Relaxed structures from a DFT study of Ni on Si's site at the 90° Shockley partial in Si (Fd-3m)

They can include metastable forms and reference structures, such as a clean host or a free molecule. Learned potentials proposed many of the starting structures, and made any amorphous part.

The defect in the dipole's cell (NiSi575, charge -1, net moment 1 μB), relaxed in r2SCAN:
576
Lattice="18.8602 -18.9094 0.0129 21.0645 18.9094 -0.0214 0 0 15.3992" pbc="T T T"
Si 19.638 -16.151 0.025
Si 21.827 -15.349 0.023
Si 15.066 -13.007 0.018
Si 21.738 -12.991 0.015
Si 17.287 -12.207 0.02
Si 23.923 -12.16 0.011
Si 10.55 -9.876 0.019
Si 17.26 -9.841 0.014
Si 23.901 -9.818 0.005
Si 19.486 -9.054 0.011
Si 19.521 -6.692 0.009
Si 8.258 -5.888 0.013
Si 15.07 -5.897 0.005
Si 21.749 -5.902 0.004
Si 28.344 -5.915 0.008
Si 28.421 -3.568 0
Si 34.763 -3.588 0.019
Si 8.183 -3.513 0.002
Si 15.17 -3.53 0.003
Si 21.86 -3.542 0.003
Si 3.675 -2.76 0.025
Si 17.445 -2.755 0.002
Si 17.747 -0.405 0.01
Si 36.639 -0.411 0.009
Si 34.381 0.345 0.005
Si 1.077 0.395 0.041
Si 20.266 2.748 0.003
Si 33.999 2.696 0.025
Si 7.341 2.791 0.003
Si 13.746 2.897 0.015
Si 29.361 3.388 0.043
Si 22.519 3.539 0.002
Si 36.211 3.536 0.007
Si 15.955 3.611 0.004
Si 29.373 5.795 0.025
Si 16.014 5.948 0.007
Si 22.621 5.898 0.002
Si 31.612 6.63 0.005
Si 18.225 6.716 0.002
Si 24.868 6.669 0.006
Si 24.894 9.038 0.004
Si 18.243 9.063 0.007
Si 13.841 9.846 0.022
Si 27.13 9.819 0.016
Si 20.453 9.851 0
Si 20.415 12.208 0.002
Si 27.102 12.197 0.004
Si 15.996 12.978 0.006
Si 22.626 12.993 0
Si 22.529 15.353 0.001
Si 18.076 16.142 0.007
Si 30.543 -2.589 0.102
Si 3.344 -0.4 0.087
Si 7.63 0.427 0.074
Si 13.807 12.183 0.055
Si 13.351 0.615 0.261
Ni 31.295 -0.495 0.606
Si 11.137 0.617 1.255
Si 11.72 -3.426 1.806
Si 10.58 2.869 1.759
Si 16.318 -16.146 1.948
Si 18.519 -15.347 1.95
Si 18.422 -12.99 1.941
Si 25.026 -12.957 1.922
Si 13.901 -12.255 1.943
Si 20.629 -12.199 1.938
Si 13.895 -9.864 1.933
Si 20.598 -9.842 1.932
Si 27.189 -9.812 1.902
Si 16.134 -9.062 1.941
Si 29.405 -9.079 1.92
Si 9.432 -9.049 1.945
Si 22.806 -9.042 1.931
Si 29.401 -6.757 1.921
Si 16.168 -6.685 1.941
Si 22.838 -6.692 1.927
Si 9.435 -6.643 1.932
Si 18.416 -5.906 1.935
Si 25.054 -5.911 1.918
Si 11.686 -5.827 1.87
Si 25.152 -3.562 1.917
Si 18.523 -3.541 1.937
Si 20.775 -2.751 1.924
Si 27.372 -2.807 1.934
Si 14.058 -2.701 1.907
Si 27.782 -0.479 1.859
Si 33.198 -0.516 1.861
Si 21.064 -0.4 1.907
Si 23.343 0.382 1.852
Si 37.695 0.402 1.926
Si 23.633 2.733 1.913
Si 4.076 2.76 1.937
Si 16.969 2.759 1.933
Si 32.75 3.388 1.94
Si 19.197 3.548 1.929
Si 25.931 3.474 1.908
Si 6.227 3.609 1.906
Si 12.713 3.734 1.919
Si 32.728 5.798 1.93
Si 19.297 5.904 1.927
Si 25.996 5.853 1.917
Si 12.735 6.042 1.927
Si 21.523 6.696 1.925
Si 8.343 6.774 1.86
Si 14.947 6.75 1.931
Si 28.27 9.014 1.938
Si 14.946 9.08 1.94
Si 21.554 9.057 1.927
Si 23.781 9.842 1.926
Si 17.147 9.859 1.929
Si 17.104 12.204 1.93
Si 23.752 12.208 1.927
Si 19.3 12.994 1.927
Si 25.977 13.004 1.929
Si 19.198 15.345 1.923
Si 21.386 16.144 1.923
Si 21.07 18.503 1.933
Si 31.57 -5.926 1.99
Si 31.505 -3.573 2.009
Si 4.83 -3.538 1.953
Si 33.694 -2.815 1.964
Si 7.055 -2.708 1.959
Si 14.532 -0.372 2.007
Si 4.477 0.413 2.006
Si 16.751 0.404 1.957
Si 30.454 2.546 1.996
Si 28.26 6.61 1.955
Si 6.791 -0.341 2.11
Si 30.074 0.164 2.321
Si 11.235 -0.342 3.463
Si 26.597 0.34 3.723
Si 9.469 3.686 3.694
Si 26.09 -9.067 3.835
Si 12.776 -9.035 3.849
Si 26.096 -6.74 3.845
Si 12.792 -6.635 3.826
Si 28.311 -6.036 3.849
Si 21.858 -3.546 3.844
Si 24.088 -2.759 3.835
Si 10.658 -2.649 3.754
Si 24.353 -0.41 3.795
Si 36.595 -0.408 3.823
Si 34.309 0.361 3.752
Si 20.277 2.749 3.849
Si 13.687 2.785 3.825
Si 22.531 3.536 3.836
Si 36.22 3.54 3.848
Si 22.632 5.9 3.843
Si 9.451 6.012 3.761
Si 18.207 6.694 3.849
Si 24.881 6.674 3.838
Si 11.643 6.781 3.848
Si 18.233 9.045 3.848
Si 24.911 9.052 3.844
Si 27.145 12.245 3.848
Si 22.616 12.984 3.849
Si 22.513 15.342 3.846
Si 18.093 16.148 3.847
Si 19.645 -16.147 3.875
Si 21.831 -15.344 3.874
Si 15.071 -13.006 3.865
Si 21.734 -12.992 3.864
Si 17.293 -12.21 3.866
Si 23.926 -12.194 3.857
Si 10.547 -9.878 3.866
Si 23.891 -9.85 3.853
Si 17.266 -9.845 3.861
Si 19.49 -9.058 3.858
Si 19.525 -6.697 3.854
Si 15.054 -5.87 3.863
Si 21.75 -5.902 3.85
Si 8.321 -5.808 3.866
Si 28.333 -3.73 3.857
Si 34.792 -3.595 3.878
Si 15.129 -3.492 3.868
Si 8.309 -3.392 3.856
Si 3.65 -2.768 3.869
Si 17.423 -2.741 3.862
Si 3.33 -0.407 3.875
Si 17.729 -0.391 3.916
Si 1.095 0.402 3.855
Si 13.433 0.427 3.899
Si 20.003 0.396 3.862
Si 27.012 2.674 3.86
Si 34.001 2.718 3.851
Si 7.296 2.893 3.857
Si 29.356 3.358 3.939
Si 15.903 3.559 3.853
Si 29.371 5.777 3.898
Si 15.991 5.912 3.854
Si 31.61 6.626 3.858
Si 11.637 9.102 3.851
Si 20.443 9.84 3.851
Si 13.846 9.85 3.863
Si 27.152 9.851 3.853
Si 13.82 12.182 3.878
Si 20.407 12.196 3.85
Si 16.009 12.973 3.864
Si 30.464 -2.86 4.016
Si 7.704 0.602 4.125
Si 29.924 -0.617 4.581
Si 9.908 0.608 5.125
Si 27.704 -0.614 5.53
Si 10.447 2.853 5.627
Si 11.709 -3.435 5.74
Si 23.33 0.397 5.741
Si 37.714 0.398 5.739
Si 8.357 6.75 5.712
Si 16.304 -16.153 5.8
Si 18.511 -15.356 5.801
Si 18.415 -12.997 5.795
Si 25.023 -12.945 5.795
Si 13.942 -12.207 5.789
Si 20.623 -12.207 5.791
Si 20.589 -9.851 5.786
Si 13.916 -9.832 5.774
Si 27.195 -9.827 5.756
Si 9.429 -9.053 5.791
Si 22.796 -9.059 5.778
Si 29.4 -9.062 5.79
Si 16.151 -9.047 5.783
Si 9.432 -6.651 5.788
Si 16.182 -6.68 5.778
Si 22.818 -6.713 5.778
Si 29.399 -6.74 5.796
Si 31.603 -5.994 5.836
Si 18.427 -5.903 5.778
Si 25.029 -5.942 5.769
Si 11.679 -5.834 5.765
Si 4.815 -3.555 5.784
Si 25.092 -3.607 5.77
Si 18.536 -3.544 5.774
Si 27.3 -2.896 5.76
Si 33.707 -2.789 5.798
Si 7.024 -2.711 5.773
Si 14.018 -2.695 5.816
Si 20.787 -2.749 5.77
Si 21.083 -0.4 5.773
Si 33.441 -0.423 5.759
Si 4.316 0.405 5.827
Si 16.593 0.41 5.84
Si 23.612 2.747 5.769
Si 4.079 2.771 5.786
Si 16.956 2.754 5.78
Si 19.192 3.541 5.771
Si 25.89 3.511 5.761
Si 32.862 3.508 5.8
Si 6.236 3.629 5.802
Si 12.66 3.588 5.751
Si 12.703 5.934 5.757
Si 19.295 5.901 5.773
Si 25.979 5.879 5.77
Si 32.785 5.88 5.783
Si 28.239 6.64 5.792
Si 14.913 6.709 5.776
Si 21.525 6.687 5.769
Si 21.553 9.048 5.772
Si 28.261 9.032 5.78
Si 14.929 9.053 5.784
Si 17.14 9.824 5.775
Si 23.78 9.83 5.771
Si 17.112 12.166 5.772
Si 23.747 12.196 5.77
Si 19.3 12.989 5.775
Si 25.97 12.989 5.771
Si 19.206 15.346 5.772
Si 21.397 16.145 5.774
Si 21.112 18.51 5.764
Si 31.58 -3.673 5.884
Si 6.526 -0.375 5.885
Si 14.269 -0.333 5.944
Si 30.643 2.665 5.884
Si 31.257 0.367 6.203
Si 9.813 -0.373 7.312
Si 26.76 0.329 7.525
Si 10.406 -2.682 7.598
Si 24.447 -0.41 7.628
Si 9.465 3.675 7.587
Si 9.442 5.998 7.639
Si 19.643 -16.151 7.727
Si 21.83 -15.349 7.724
Si 15.072 -12.998 7.721
Si 21.739 -12.991 7.716
Si 17.293 -12.203 7.721
Si 23.924 -12.161 7.712
Si 10.548 -9.868 7.72
Si 17.262 -9.837 7.714
Si 23.899 -9.819 7.706
Si 12.784 -9.054 7.7
Si 19.487 -9.052 7.711
Si 26.107 -9.037 7.682
Si 12.814 -6.668 7.676
Si 19.519 -6.691 7.709
Si 26.128 -6.698 7.694
Si 8.257 -5.887 7.712
Si 15.07 -5.896 7.705
Si 21.747 -5.901 7.703
Si 28.341 -5.931 7.716
Si 28.386 -3.586 7.721
Si 34.806 -3.631 7.697
Si 8.182 -3.513 7.701
Si 15.17 -3.529 7.702
Si 21.853 -3.542 7.701
Si 3.676 -2.761 7.725
Si 17.444 -2.754 7.699
Si 24.087 -2.753 7.691
Si 17.748 -0.404 7.705
Si 36.729 -0.41 7.691
Si 1.091 0.396 7.748
Si 19.99 0.398 7.681
Si 34.519 0.368 7.655
Si 20.265 2.75 7.699
Si 27.026 2.688 7.659
Si 34.017 2.704 7.73
Si 7.34 2.789 7.703
Si 13.747 2.897 7.713
Si 29.336 3.427 7.735
Si 22.517 3.539 7.695
Si 36.226 3.547 7.716
Si 15.955 3.613 7.702
Si 29.362 5.822 7.716
Si 22.62 5.899 7.698
Si 16.013 5.952 7.704
Si 31.609 6.64 7.705
Si 11.646 6.742 7.679
Si 18.226 6.714 7.7
Si 24.867 6.67 7.698
Si 24.893 9.038 7.7
Si 11.643 9.063 7.686
Si 18.244 9.061 7.704
Si 13.849 9.828 7.719
Si 20.454 9.849 7.699
Si 27.13 9.818 7.709
Si 13.826 12.158 7.75
Si 20.417 12.205 7.7
Si 27.101 12.196 7.701
Si 16.019 12.944 7.694
Si 22.627 12.991 7.699
Si 22.531 15.35 7.7
Si 18.103 16.134 7.701
Si 30.6 -2.853 7.843
Si 3.352 -0.401 7.79
Si 7.627 0.426 7.775
Si 13.353 0.614 7.961
Si 31.15 -0.615 8.369
Si 11.138 0.616 8.954
Si 33.337 -0.608 9.41
Si 11.72 -3.425 9.506
Si 10.581 2.868 9.459
Si 18.422 -12.991 9.643
Si 25.024 -12.961 9.623
Si 13.895 -12.259 9.644
Si 20.629 -12.199 9.639
Si 13.892 -9.866 9.633
Si 20.597 -9.843 9.633
Si 27.186 -9.82 9.603
Si 16.131 -9.064 9.641
Si 29.404 -9.096 9.621
Si 9.43 -9.045 9.646
Si 22.805 -9.043 9.632
Si 29.398 -6.777 9.626
Si 16.166 -6.687 9.641
Si 22.833 -6.692 9.627
Si 9.434 -6.64 9.633
Si 18.413 -5.907 9.635
Si 25.048 -5.91 9.619
Si 11.686 -5.825 9.571
Si 25.139 -3.558 9.617
Si 18.518 -3.542 9.636
Si 33.746 -2.901 9.642
Si 20.769 -2.751 9.623
Si 27.354 -2.788 9.645
Si 14.059 -2.699 9.607
Si 21.047 -0.399 9.606
Si 27.598 -0.43 9.559
Si 23.315 0.39 9.554
Si 37.712 0.401 9.641
Si 23.622 2.739 9.611
Si 4.076 2.758 9.639
Si 16.971 2.761 9.632
Si 32.731 3.378 9.642
Si 19.199 3.548 9.629
Si 25.915 3.487 9.607
Si 6.227 3.606 9.607
Si 12.714 3.732 9.619
Si 32.719 5.794 9.627
Si 19.298 5.905 9.628
Si 25.989 5.863 9.616
Si 12.736 6.039 9.628
Si 14.949 6.747 9.633
Si 21.525 6.695 9.625
Si 8.342 6.767 9.56
Si 28.266 9.024 9.636
Si 14.95 9.076 9.646
Si 21.553 9.056 9.628
Si 23.781 9.839 9.626
Si 17.151 9.852 9.631
Si 17.112 12.194 9.635
Si 23.751 12.206 9.628
Si 19.305 12.989 9.629
Si 25.977 13.001 9.629
Si 19.204 15.339 9.628
Si 21.391 16.141 9.625
Si 21.082 18.501 9.64
Si 16.323 -16.149 9.654
Si 18.524 -15.348 9.652
Si 31.592 -6.015 9.712
Si 4.829 -3.54 9.655
Si 7.053 -2.709 9.66
Si 14.537 -0.371 9.707
Si 4.475 0.41 9.713
Si 16.757 0.405 9.656
Si 30.378 2.644 9.721
Si 28.251 6.625 9.655
Si 31.572 -3.695 9.773
Si 6.789 -0.342 9.813
Si 29.789 0.34 9.982
Si 11.237 -0.341 11.163
Si 34.245 0.325 11.431
Si 9.47 3.684 11.395
Si 26.087 -9.071 11.534
Si 12.774 -9.036 11.55
Si 26.09 -6.744 11.543
Si 12.792 -6.635 11.526
Si 28.303 -6.041 11.545
Si 28.327 -3.735 11.549
Si 21.848 -3.549 11.544
Si 24.073 -2.759 11.537
Si 10.659 -2.649 11.455
Si 24.296 -0.404 11.512
Si 36.557 -0.417 11.506
Si 26.511 0.367 11.459
Si 33.979 2.69 11.543
Si 13.688 2.785 11.526
Si 22.531 3.536 11.543
Si 36.202 3.524 11.545
Si 22.632 5.9 11.546
Si 9.451 6.009 11.462
Si 24.881 6.675 11.544
Si 11.643 6.776 11.548
Si 24.911 9.052 11.547
Si 19.645 -16.15 11.578
Si 21.83 -15.346 11.574
Si 15.061 -13.019 11.564
Si 21.733 -12.995 11.564
Si 17.284 -12.218 11.565
Si 23.924 -12.196 11.557
Si 10.546 -9.879 11.566
Si 17.261 -9.852 11.56
Si 23.889 -9.853 11.553
Si 19.486 -9.062 11.558
Si 19.52 -6.701 11.554
Si 15.054 -5.871 11.564
Si 21.744 -5.905 11.551
Si 8.321 -5.808 11.567
Si 34.803 -3.608 11.599
Si 15.129 -3.492 11.568
Si 8.309 -3.392 11.557
Si 3.649 -2.77 11.572
Si 17.423 -2.741 11.564
Si 3.324 -0.409 11.584
Si 17.731 -0.39 11.62
Si 1.086 0.399 11.571
Si 13.436 0.427 11.599
Si 20.006 0.396 11.571
Si 20.278 2.749 11.552
Si 26.987 2.694 11.565
Si 7.297 2.891 11.558
Si 15.905 3.559 11.554
Si 29.352 5.811 11.609
Si 15.993 5.912 11.557
Si 31.605 6.624 11.56
Si 18.208 6.695 11.553
Si 18.232 9.047 11.556
Si 11.638 9.096 11.554
Si 13.851 9.833 11.579
Si 20.443 9.84 11.554
Si 27.152 9.85 11.557
Si 13.829 12.158 11.616
Si 20.405 12.196 11.556
Si 27.145 12.244 11.55
Si 16.012 12.962 11.568
Si 22.615 12.983 11.552
Si 22.51 15.341 11.552
Si 18.096 16.146 11.551
Si 30.463 -2.878 11.696
Si 29.321 3.415 11.672
Si 7.705 0.601 11.827
Si 29.902 -0.623 12.153
Si 9.91 0.608 12.825
Si 27.706 -0.623 13.188
Si 10.448 2.853 13.328
Si 11.71 -3.436 13.44
Si 37.651 0.385 13.45
Si 8.357 6.75 13.412
Si 16.293 -16.16 13.496
Si 18.501 -15.362 13.498
Si 18.409 -13.003 13.494
Si 25.023 -12.945 13.495
Si 13.929 -12.222 13.487
Si 20.618 -12.211 13.49
Si 20.586 -9.855 13.485
Si 13.91 -9.842 13.472
Si 27.194 -9.826 13.455
Si 9.43 -9.055 13.493
Si 16.146 -9.053 13.483
Si 22.793 -9.062 13.477
Si 29.399 -9.06 13.488
Si 9.433 -6.652 13.488
Si 16.18 -6.684 13.478
Si 22.816 -6.715 13.476
Si 29.395 -6.739 13.493
Si 31.585 -5.96 13.545
Si 18.425 -5.906 13.479
Si 25.025 -5.944 13.467
Si 11.68 -5.834 13.465
Si 4.815 -3.556 13.486
Si 25.088 -3.609 13.464
Si 18.535 -3.546 13.476
Si 27.294 -2.9 13.454
Si 20.787 -2.751 13.475
Si 33.671 -2.791 13.492
Si 7.025 -2.712 13.474
Si 14.019 -2.695 13.517
Si 21.082 -0.402 13.49
Si 33.354 -0.44 13.454
Si 4.317 0.405 13.529
Si 16.594 0.41 13.543
Si 23.329 0.396 13.476
Si 23.612 2.747 13.478
Si 4.079 2.77 13.487
Si 16.957 2.753 13.482
Si 19.194 3.541 13.474
Si 25.89 3.51 13.483
Si 32.831 3.471 13.495
Si 6.236 3.629 13.501
Si 12.66 3.588 13.452
Si 12.704 5.933 13.46
Si 19.296 5.901 13.476
Si 25.98 5.879 13.48
Si 32.772 5.852 13.48
Si 28.237 6.646 13.514
Si 14.914 6.705 13.482
Si 21.526 6.687 13.472
Si 14.931 9.047 13.499
Si 21.554 9.048 13.475
Si 28.26 9.035 13.49
Si 17.137 9.833 13.483
Si 23.781 9.829 13.474
Si 17.103 12.178 13.491
Si 23.747 12.196 13.473
Si 19.294 12.993 13.48
Si 25.97 12.988 13.474
Si 19.197 15.351 13.483
Si 21.389 16.146 13.479
Si 21.071 18.507 13.469
Si 31.525 -3.63 13.622
Si 6.527 -0.376 13.586
Si 14.27 -0.333 13.645
Si 30.611 2.614 13.569
Si 31.144 0.277 13.867
Si 9.815 -0.374 15.011
Si 26.849 0.3 15.243
Si 10.407 -2.683 15.297
Si 24.501 -0.417 15.339
Si 9.465 3.678 15.287
Si 9.442 6.001 15.339
Si 12.784 -9.057 15.399
Si 26.107 -9.031 15.379
Si 12.814 -6.671 15.375
Si 26.134 -6.691 15.39
Si 24.097 -2.755 15.392
Si 19.988 0.397 15.391
Si 27.049 2.667 15.367
Si 11.646 6.747 15.379
Si 11.641 9.07 15.386
